Relaxed surfaces of Fe2Al13 (P-1)

Miller indices refer to the conventional cell with roughly a = 4.8 Å, b = 6.3 Å, c = 8.2 Å, alpha = 72.2°, beta = 73.6°, gamma = 81.7°. A slab's termination, or an adsorbate's site, needn't be the most stable one. Unless it was free, the lattice is the bulk crystal's, which may come from another functional.

A (11-2) slab (130 Al and 20 Fe atoms), relaxed in r2SCAN:
150
Lattice="13.7299 0 0 -3.0433 14.3953 0 0 0 23.51" pbc="T T F"
Al 8.268 3.244 7.093
Al 6.981 5.796 7.101
Al 6.747 10.441 7.093
Al 5.46 12.994 7.101
Al 12.039 0.664 7.157
Al 1.352 0.755 7.21
Al 4.176 0.832 7.25
Al 6.96 0.968 7.241
Al -0.099 3.131 7.199
Al 10.847 3.131 7.204
Al 2.757 3.185 7.202
Al 1.288 5.568 7.224
Al 12.066 5.578 7.21
Al 10.518 7.861 7.157
Al -0.17 7.953 7.21
Al 2.654 8.029 7.25
Al 5.439 8.166 7.241
Al -1.621 10.328 7.199
Al 9.325 10.329 7.204
Al 1.235 10.382 7.202
Al -0.233 12.766 7.224
Al 10.545 12.776 7.21
Al 4.182 5.627 7.289
Al 2.66 12.824 7.289
Fe 9.455 0.916 7.516
Al 5.639 3.387 7.524
Fe 9.481 5.486 7.538
Fe 7.933 8.114 7.516
Al 4.117 10.584 7.524
Fe 7.96 12.683 7.538
Al 7.896 4.632 9.408
Al 9.345 7.118 9.436
Al 6.374 11.83 9.408
Al 7.823 14.315 9.436
Al 5.56 0.019 9.54
Al 13.707 0 9.463
Al 9.449 2.343 9.509
Al 1.436 2.426 9.497
Al 12.31 2.361 9.505
Al 10.817 4.748 9.524
Al -0.102 4.842 9.488
Al 2.734 4.887 9.527
Al 6.644 7.102 9.495
Al 4.039 7.216 9.54
Al 12.185 7.198 9.463
Al 7.928 9.541 9.509
Al -0.085 9.623 9.497
Al 10.788 9.558 9.505
Al 9.295 11.945 9.524
Al -1.624 12.04 9.488
Al 1.212 12.085 9.527
Al 5.122 14.299 9.495
Al 2.899 0.1 9.648
Fe 6.875 2.245 9.61
Al 4.226 2.518 9.584
Al 1.377 7.298 9.648
Fe 5.353 9.443 9.61
Al 2.704 9.716 9.584
Fe 5.264 4.888 9.671
Fe 3.742 12.086 9.671
Al 6.697 3.877 11.631
Al 5.175 11.075 11.631
Al 0.081 1.652 11.731
Al 1.381 4.005 11.724
Fe 2.723 6.257 11.739
Al 8.128 6.32 11.748
Al -1.44 8.85 11.731
Al -0.141 11.203 11.724
Fe 1.201 13.455 11.739
Al 6.607 13.518 11.748
Al 5.324 1.434 11.754
Al 8.15 1.522 11.757
Al 10.986 1.622 11.762
Fe 2.662 1.684 11.771
Al 4.004 3.937 11.786
Al 9.557 3.971 11.755
Al 5.304 6.29 11.779
Al 10.965 6.42 11.753
Al 0.061 6.508 11.756
Al 3.803 8.632 11.754
Al 6.629 8.72 11.757
Al 9.465 8.82 11.762
Fe 1.14 8.882 11.771
Al 2.482 11.134 11.786
Al 8.036 11.169 11.755
Al 3.782 13.488 11.779
Al 9.443 13.617 11.753
Al -1.461 13.705 11.756
Al 12.418 4.065 11.879
Al 10.896 11.263 11.879
Fe 0.121 3.054 13.839
Fe -1.4 10.251 13.839
Al 4.008 0.644 13.862
Al 1.159 5.424 13.926
Fe 12.24 5.697 13.9
Al 2.486 7.842 13.862
Al -0.363 12.622 13.926
Fe 10.718 12.895 13.9
Al 1.346 0.726 13.97
Al 6.93 0.744 14.047
Al 12.471 0.84 14.015
Al 2.651 3.055 13.983
Al 5.487 3.1 14.022
Al 8.298 3.194 13.987
Al 3.949 5.516 14.014
Al 6.805 5.581 14.005
Al 9.666 5.599 14.001
Al -0.175 7.923 13.97
Al 5.408 7.942 14.047
Al 10.949 8.038 14.015
Al 1.13 10.252 13.983
Al 3.966 10.297 14.022
Al 6.776 10.392 13.987
Al 2.427 12.714 14.014
Al 5.283 12.779 14.005
Al 8.144 12.796 14.001
Al 9.77 0.824 14.074
Al 11.219 3.31 14.102
Al 8.248 8.022 14.074
Al 9.698 10.507 14.102
Fe 9.634 2.456 15.972
Al -0.254 4.555 15.986
Fe 9.66 7.026 15.994
Fe 8.112 9.654 15.972
Al -1.776 11.753 15.986
Fe 8.139 14.224 15.994
Al 1.203 2.315 16.221
Al -0.318 9.513 16.221
Al 4.097 2.374 16.286
Al 7.049 2.364 16.3
Al 2.628 4.757 16.308
Al 5.484 4.811 16.311
Al 8.268 4.811 16.306
Al 12.155 6.974 16.269
Al 1.209 7.11 16.26
Al 4.033 7.187 16.3
Al 2.575 9.571 16.286
Al 5.527 9.561 16.3
Al 1.107 11.955 16.308
Al 3.962 12.009 16.311
Al 6.746 12.008 16.306
Al 10.633 14.171 16.269
Al -0.312 14.308 16.26
Al 2.512 14.385 16.3
Al 8.597 0.081 16.353
Al 12.134 2.146 16.409
Al 10.847 4.698 16.417
Al 7.075 7.278 16.353
Al 10.612 9.344 16.409
Al 9.325 11.896 16.417

A (212) slab (130 Al and 20 Fe atoms), relaxed in r2SCAN:
150
Lattice="8.3812 0 0 -0.3609 23.9302 0 0 0 23.3988" pbc="T T F"
Al 2.891 1.76 7.042
Al -0.094 11.213 7.04
Al 6.901 13.725 7.042
Al 3.916 23.178 7.04
Al 1.696 4.192 7.078
Al 0.033 6.413 7.127
Al 1.392 8.801 7.072
Al 5.473 11.282 7.093
Al 5.706 16.157 7.078
Al 4.043 18.378 7.127
Al 5.402 20.766 7.072
Al 1.102 23.247 7.093
Al 5.648 1.607 7.18
Al 0.091 1.714 7.164
Al 5.267 6.268 7.247
Al 4.059 8.792 7.221
Al 6.868 8.817 7.155
Al 1.277 13.572 7.18
Al 4.102 13.679 7.164
Al 0.896 18.233 7.247
Al -0.312 20.757 7.221
Al 2.497 20.782 7.155
Al 6.9 4.049 7.25
Al 2.616 11.19 7.29
Al 2.529 16.014 7.25
Al 6.626 23.155 7.29
Fe 2.706 6.61 7.441
Fe 6.716 18.575 7.441
Fe 4.315 3.912 7.464
Fe -0.056 15.877 7.464
Al 2.914 0.024 9.358
Al 4.296 2.359 9.412
Al 1.457 2.462 9.442
Al -0.015 4.811 9.448
Al 2.837 4.906 9.359
Al 6.896 7.159 9.422
Al 1.326 7.294 9.4
Al 0.051 9.701 9.37
Al 6.924 11.989 9.358
Al -0.075 14.324 9.412
Al 5.467 14.427 9.442
Al 3.995 16.776 9.448
Al 6.847 16.871 9.359
Al 2.525 19.124 9.422
Al 5.336 19.259 9.4
Al 4.061 21.666 9.37
Fe 5.669 0.093 9.524
Al 6.989 2.37 9.526
Al 4.093 7.233 9.527
Fe 2.729 9.55 9.486
Al 5.451 9.602 9.473
Al 3.963 11.911 9.498
Fe 1.298 12.058 9.524
Al 2.618 14.335 9.526
Al -0.278 19.198 9.527
Fe 6.739 21.516 9.486
Al 1.08 21.567 9.473
Al 7.973 23.876 9.498
Al 5.468 4.723 9.641
Al 1.097 16.688 9.641
Al 4.276 0.833 11.627
Al 3.013 3.311 11.615
Al 1.414 5.589 11.644
Al 1.335 10.414 11.601
Al -0.095 12.798 11.627
Al 7.023 15.276 11.615
Al 5.424 17.554 11.644
Al 5.345 22.379 11.601
Al 1.481 0.785 11.701
Al 7.022 0.767 11.721
Fe 5.68 3.031 11.68
Fe 4.081 5.741 11.719
Al -0.1 7.988 11.698
Al 2.74 8.005 11.678
Al 6.886 10.369 11.699
Al 2.651 12.732 11.721
Al 5.491 12.75 11.701
Fe 1.309 14.996 11.68
Fe 8.092 17.706 11.719
Al 3.91 19.953 11.698
Al 6.75 19.97 11.678
Al 2.515 22.334 11.699
Al -0.033 3.183 11.754
Al 6.749 5.462 11.784
Al 5.486 7.939 11.772
Al 4.056 10.324 11.798
Al 3.977 15.148 11.754
Al 2.378 17.427 11.784
Al 1.115 19.904 11.772
Al -0.315 22.289 11.798
Al 4.294 4.05 13.758
Al -0.077 16.015 13.758
Al 5.669 1.539 13.871
Al 2.773 6.402 13.872
Fe 4.093 8.679 13.875
Al 1.428 8.827 13.901
Al -0.06 11.136 13.925
Fe 2.662 11.187 13.913
Al 1.298 13.504 13.871
Al 6.783 18.367 13.872
Fe -0.278 20.644 13.875
Al 5.438 20.792 13.901
Al 3.95 23.101 13.925
Fe 6.672 23.152 13.913
Al 0.055 1.479 13.999
Al 2.866 1.613 13.977
Al 6.925 3.867 14.039
Al 1.396 3.962 13.95
Al -0.076 6.311 13.957
Al 5.466 6.413 13.987
Al 6.848 8.748 14.04
Al 5.34 11.036 14.029
Al 4.065 13.444 13.999
Al 6.876 13.578 13.977
Al 2.554 15.832 14.039
Al 5.406 15.927 13.95
Al 3.934 18.276 13.957
Al 1.095 18.378 13.987
Al 2.477 20.713 14.04
Al 0.969 23.001 14.029
Fe 5.447 4.86 15.935
Fe 1.076 16.825 15.935
Fe 7.056 2.162 15.958
Fe 2.685 14.127 15.958
Al 2.862 4.724 16.148
Al 2.775 9.547 16.109
Al 6.872 16.689 16.148
Al 6.785 21.512 16.109
Al 4.495 2.504 16.152
Al 1.289 7.058 16.234
Al 4.114 7.165 16.219
Al 1.332 11.946 16.178
Al 6.904 11.921 16.244
Al 0.124 14.469 16.152
Al 5.3 19.023 16.234
Al -0.257 19.13 16.219
Al 2.533 23.886 16.244
Al 5.342 23.911 16.178
Al 1.348 2.359 16.272
Al 8.066 4.581 16.321
Al -0.083 9.455 16.305
Al 3.999 11.936 16.327
Al 5.358 14.324 16.272
Al 3.695 16.546 16.321
Al 3.928 21.42 16.305
Al 8.009 23.901 16.327
Al 6.871 7.013 16.357
Al 5.485 9.524 16.359
Al 2.5 18.978 16.357
Al 1.114 21.489 16.359

A (023) slab (130 Al and 20 Fe atoms), relaxed in r2SCAN:
150
Lattice="9.4965 0 0 -2.3005 20.6463 0 0 0 23.4771" pbc="T T F"
Al 3.491 8.146 7.107
Al 8.239 8.146 7.107
Al 0.984 15.248 7.121
Al 5.732 15.248 7.121
Al -1.319 16.555 7.086
Al 3.43 16.555 7.086
Al -1.269 19.159 7.131
Al 3.479 19.159 7.131
Al 1.111 20.501 7.142
Al 5.859 20.501 7.142
Al 1.05 1.369 7.182
Al 5.799 1.369 7.182
Al 3.447 2.71 7.151
Al 8.195 2.71 7.151
Al 1.023 4.242 7.17
Al 5.771 4.242 7.17
Al 3.358 5.529 7.162
Al 8.106 5.529 7.162
Al 1.111 9.5 7.173
Al 5.859 9.5 7.173
Al 3.501 11.004 7.239
Al 8.249 11.004 7.239
Al 1.089 12.424 7.233
Al 5.837 12.424 7.233
Al -1.315 13.853 7.285
Al 3.433 13.853 7.285
Fe 1.088 6.79 7.431
Fe 5.836 6.79 7.431
Fe 1.054 17.838 7.406
Fe 5.802 17.838 7.406
Al -0.447 6.811 9.449
Al 4.302 6.811 9.449
Al 1.917 8.146 9.427
Al 6.666 8.146 9.427
Fe -0.453 15.243 9.405
Fe 4.296 15.243 9.405
Al 1.985 16.488 9.376
Al 6.733 16.488 9.376
Al 1.807 -0.002 9.498
Al 6.555 -0.002 9.498
Al 4.144 1.424 9.531
Al 8.893 1.424 9.531
Al 1.748 2.816 9.464
Al 6.496 2.816 9.464
Al 4.184 4.15 9.453
Al 8.933 4.15 9.453
Fe 1.859 5.463 9.5
Fe 6.608 5.463 9.5
Al -0.493 9.614 9.496
Al 4.255 9.614 9.496
Al 1.868 11.049 9.492
Al 6.616 11.049 9.492
Al -0.392 17.82 9.456
Al 4.357 17.82 9.456
Al 1.942 19.237 9.451
Al 6.691 19.237 9.451
Al -0.552 12.611 9.616
Al 4.196 12.611 9.616
Al 1.74 13.882 9.582
Al 6.489 13.882 9.582
Fe 0.276 2.858 11.598
Fe 5.025 2.858 11.598
Al 0.458 16.327 11.623
Al 5.207 16.327 11.623
Al 2.741 4.104 11.665
Al 7.489 4.104 11.665
Al 0.404 5.439 11.707
Al 5.152 5.439 11.707
Al 2.742 6.842 11.699
Al 7.49 6.842 11.699
Al 0.328 8.268 11.739
Al 5.076 8.268 11.739
Al 2.913 15.057 11.67
Al 7.661 15.057 11.67
Al -1.991 17.87 11.735
Al 2.757 17.87 11.735
Al 0.347 19.311 11.743
Al 5.095 19.311 11.743
Al 2.492 1.479 11.807
Al 7.24 1.479 11.807
Al 2.662 9.694 11.778
Al 7.41 9.694 11.778
Al 0.252 11.096 11.77
Al 5 11.096 11.77
Al 2.664 12.431 11.812
Al 7.412 12.431 11.812
Al 0.198 0.209 11.854
Al 4.946 0.209 11.854
Fe 0.38 13.678 11.879
Fe 5.128 13.678 11.879
Al 3.664 2.654 13.895
Al 8.412 2.654 13.895
Al 1.209 3.924 13.861
Al 5.957 3.924 13.861
Al 1.26 15.111 13.946
Al 6.008 15.111 13.946
Al 3.537 5.486 13.985
Al 8.285 5.486 13.985
Al 1.149 6.922 13.981
Al 5.898 6.922 13.981
Al 3.487 8.39 14.05
Al 8.235 8.39 14.05
Al 1.103 9.725 14.028
Al 5.851 9.725 14.028
Fe -1.203 11.073 13.977
Fe 3.545 11.073 13.977
Al 1.22 12.386 14.024
Al 5.968 12.386 14.024
Al -1.092 13.72 14.013
Al 3.656 13.72 14.013
Al -1.151 16.537 13.979
Al 3.597 16.537 13.979
Al 1.161 17.945 14.026
Al 5.91 17.945 14.026
Al -1.253 19.362 14.022
Al 3.495 19.362 14.022
Al 3.42 0.047 14.101
Al 8.168 0.047 14.101
Fe 1.109 1.293 14.072
Fe 5.857 1.293 14.072
Fe -0.432 9.746 16.046
Fe 4.316 9.746 16.046
Fe 2.05 19.344 16.071
Fe 6.798 19.344 16.071
Al 1.971 2.683 16.192
Al 6.719 2.683 16.192
Al -0.433 4.112 16.244
Al 4.315 4.112 16.244
Al 1.904 5.532 16.238
Al 6.652 5.532 16.238
Al -0.455 7.035 16.304
Al 4.293 7.035 16.304
Al 2.046 11.007 16.316
Al 6.794 11.007 16.316
Al -0.367 12.293 16.307
Al 4.382 12.293 16.307
Al 1.957 13.825 16.326
Al 6.705 13.825 16.326
Al -0.394 15.167 16.295
Al 4.354 15.167 16.295
Al 1.993 16.681 16.335
Al 6.741 16.681 16.335
Al -0.375 18.023 16.346
Al 4.373 18.023 16.346
Al 4.421 1.287 16.356
Al 9.169 1.287 16.356
Al 1.913 8.39 16.37
Al 6.661 8.39 16.37
Al -0.326 20.627 16.391
Al 4.422 20.627 16.391

A (001) slab (52 Al and 8 Fe atoms), relaxed in r2SCAN with the first 22 atoms held:
60
Lattice="6.1876 0 0 1.0844 9.4344 0 0 0 28.7908" pbc="T T F"
Al 5.563 2.515 11.875
Al 6.105 7.232 11.875
Al 3.014 3.601 12.451
Al 3.556 8.318 12.451
Al 0 0 12.972
Al 0.542 4.717 12.972
Al 3.716 1.116 13.493
Al 4.258 5.834 13.493
Al 1.167 2.202 14.069
Al 1.709 6.919 14.069
Al 4.918 3.318 14.722
Al 5.46 8.036 14.722
Al 2.39 4.423 15.075
Al 2.933 9.141 15.075
Al 5.508 0.775 15.653
Al 6.05 5.492 15.653
Al 3.01 2.01 16.083
Al 3.552 6.727 16.083
Fe 0.671 3.165 16.542
Fe 1.213 7.882 16.542
Fe 4.073 4.335 17.054
Fe 4.615 9.052 17.054
Al 5.906 2.652 7.309
Al 6.448 7.37 7.309
Al 0.741 0.178 7.517
Al 1.284 4.896 7.517
Al 4.424 0.507 8.088
Al 4.966 5.224 8.088
Al 2.096 2.32 8.339
Al 2.639 7.037 8.339
Fe 2.407 0.047 9.281
Fe 2.95 4.764 9.281
Al 4.325 2.859 9.49
Al 4.867 7.577 9.49
Fe 6.232 1.507 9.723
Fe 6.775 6.224 9.723
Al 0.883 3.821 10.103
Al 1.425 8.539 10.103
Al 4.309 0.415 10.842
Al 4.852 5.132 10.842
Al 1.837 1.381 11.285
Al 2.38 6.098 11.285
Al 1.191 0.761 17.523
Al 1.733 5.478 17.523
Al 4.876 1.969 17.966
Al 5.418 6.686 17.966
Al 2.37 3.028 18.522
Al 2.912 7.745 18.522
Al 6.017 4.135 18.876
Al 6.559 8.852 18.876
Al 3.036 0.496 19.515
Al 3.578 5.214 19.515
Al 0.545 1.583 20.116
Al 1.087 6.3 20.116
Al 4.219 2.604 20.797
Al 4.761 7.321 20.797
Al 1.745 3.82 21.091
Al 2.287 8.537 21.091
Al 4.933 0.104 21.546
Al 5.475 4.821 21.546

A (012) slab (78 Al and 12 Fe atoms, net moment 0.1 μB), relaxed in r2SCAN:
90
Lattice="9.4965 0 0 3.9513 12.594 0 0 0 25.3446" pbc="T T F"
Al 5.847 4.652 6.86
Al 10.619 4.467 6.96
Al 6.479 2.075 7.431
Al 8.985 1.524 7.458
Al 2.001 1.882 7.748
Al 8.199 4.059 7.841
Al 3.574 3.908 7.896
Al 2.415 6.564 8.245
Al 7.162 6.634 8.257
Al 4.852 8.324 8.439
Al 9.633 8.332 8.439
Fe 4.751 5.947 8.567
Fe 9.536 5.953 8.554
Al 7.212 9.682 8.789
Al 11.964 9.723 8.789
Al 9.529 11.035 9.04
Al 4.802 11.005 9.058
Al 7.046 12.483 9.43
Al 11.768 12.519 9.42
Al 10.432 3.807 9.634
Al 5.757 3.864 9.593
Al 5.324 1.231 9.777
Al 0.57 1.183 9.941
Fe 3.031 2.397 9.927
Fe 7.794 2.436 9.888
Al 3.402 4.933 10.364
Al 8.163 4.971 10.373
Al 5.794 6.422 10.684
Al 10.548 6.417 10.681
Al 3.375 7.702 10.694
Al 8.126 7.729 10.689
Al 5.642 9.164 11.131
Al 10.412 9.167 11.111
Al 7.932 10.561 11.298
Al 12.692 10.571 11.297
Al 5.579 11.818 11.613
Al 10.323 11.82 11.594
Fe 4.053 0.419 11.95
Fe 8.786 0.406 11.989
Al 1.89 1.797 12.133
Al 6.625 1.785 12.06
Al 4.236 3.02 12.068
Al 8.971 3.009 12.061
Al 1.722 4.516 12.475
Al 6.483 4.515 12.475
Al 4.049 6.026 12.87
Al 8.809 6.025 12.869
Al 8.641 8.744 13.212
Al 6.295 7.521 13.276
Al 11.057 7.532 13.283
Al 3.906 8.756 13.284
Fe 6.478 10.122 13.394
Fe 11.241 10.135 13.356
Al 8.903 11.317 13.732
Al 4.159 11.315 13.75
Al 6.55 12.574 14.047
Al 11.287 12.564 14.048
Al 4.889 1.377 14.213
Al 9.616 1.374 14.234
Al 2.405 2.812 14.656
Al 7.156 2.839 14.651
Al 4.737 4.119 14.661
Al 9.48 4.124 14.664
Al 2.368 5.57 14.971
Al 7.129 5.608 14.98
Fe 7.5 8.144 15.418
Al 9.962 9.358 15.404
Fe 2.737 8.105 15.457
Al 5.207 9.31 15.568
Al 9.596 6.734 15.71
Al 4.774 6.677 15.752
Al 12.211 10.616 15.925
Al 7.437 10.652 15.914
Al 4.954 12.1 16.305
Al 9.68 12.13 16.286
Al 8.064 0.818 16.556
Al 3.319 0.859 16.555
Fe 5.78 4.594 16.778
Fe 10.492 4.588 16.79
Al 0.898 2.209 16.906
Al 5.679 2.217 16.905
Al 3.369 3.907 17.087
Al 8.116 3.977 17.1
Al 6.957 6.633 17.449
Al 2.332 6.482 17.504
Al 8.531 8.659 17.597
Al 4.052 8.466 17.914
Al 11.042 9.017 17.887
Al 9.409 6.074 18.385
Al 4.684 5.889 18.485

A (101) slab (52 Al and 8 Fe atoms, net moment 0.3 μB), relaxed in r2SCAN with the first 30 atoms held:
60
Lattice="6.1876 0 0 -1.9865 8.1424 0 0 0 31.6839" pbc="T T F"
Al 3.117 4.918 11.503
Al 2.437 7.702 11.691
Al 0.107 1.307 12.328
Al -0.599 4.046 12.374
Al -1.223 6.793 12.498
Al 1.95 3.134 13.198
Fe 2.446 0.48 13.257
Al 1.305 6.084 13.416
Al 4.386 2.139 14.023
Al 3.741 5.089 14.241
Fe 3.245 7.742 14.182
Al 0.726 1.43 14.941
Al 0.103 4.176 15.065
Al -0.603 6.916 15.111
Al 3.254 0.521 15.748
Al 2.574 3.305 15.936
Al 1.895 6.089 16.124
Al 5.046 2.434 16.807
Al 3.765 7.837 16.761
Al 4.423 5.181 16.931
Al 1.408 1.522 17.631
Fe -0.083 7.01 17.69
Al 0.763 4.471 17.849
Al 3.844 0.526 18.456
Fe 2.703 6.13 18.615
Al 3.199 3.476 18.674
Al -1.802 7.96 19.374
Al -0.439 2.564 19.498
Al -1.145 5.304 19.544
Al 0.725 7.051 20.181
Al 3.677 6.92 7.157
Al 4.914 1.504 7.418
Al 0.854 3.03 7.694
Al 1.352 0.437 7.996
Al -0.046 5.691 7.976
Al 2.658 4.765 8.646
Fe 2.947 2.062 8.923
Al 1.805 7.75 8.953
Al 4.953 3.606 9.437
Al 4.3 6.687 9.839
Fe 5.754 1.095 9.875
Al 1.241 3.06 10.463
Al 0.668 5.784 10.612
Al 1.936 0.404 10.692
Al 3.792 2.156 11.33
Al 2.015 1.699 20.38
Al 1.351 4.453 20.561
Al 4.486 0.828 21.211
Al 3.212 6.217 21.196
Al 3.921 3.561 21.372
Fe -0.63 5.49 22.032
Al -1.116 8.063 22.128
Al 0.194 2.909 22.422
Fe 2.256 4.529 22.928
Al 1.276 6.935 22.927
Al 2.591 1.855 23.084
Al 5.041 0.824 23.866
Al 3.849 6.272 23.85
Al 4.261 3.609 24.177
Al 0.315 4.826 24.372
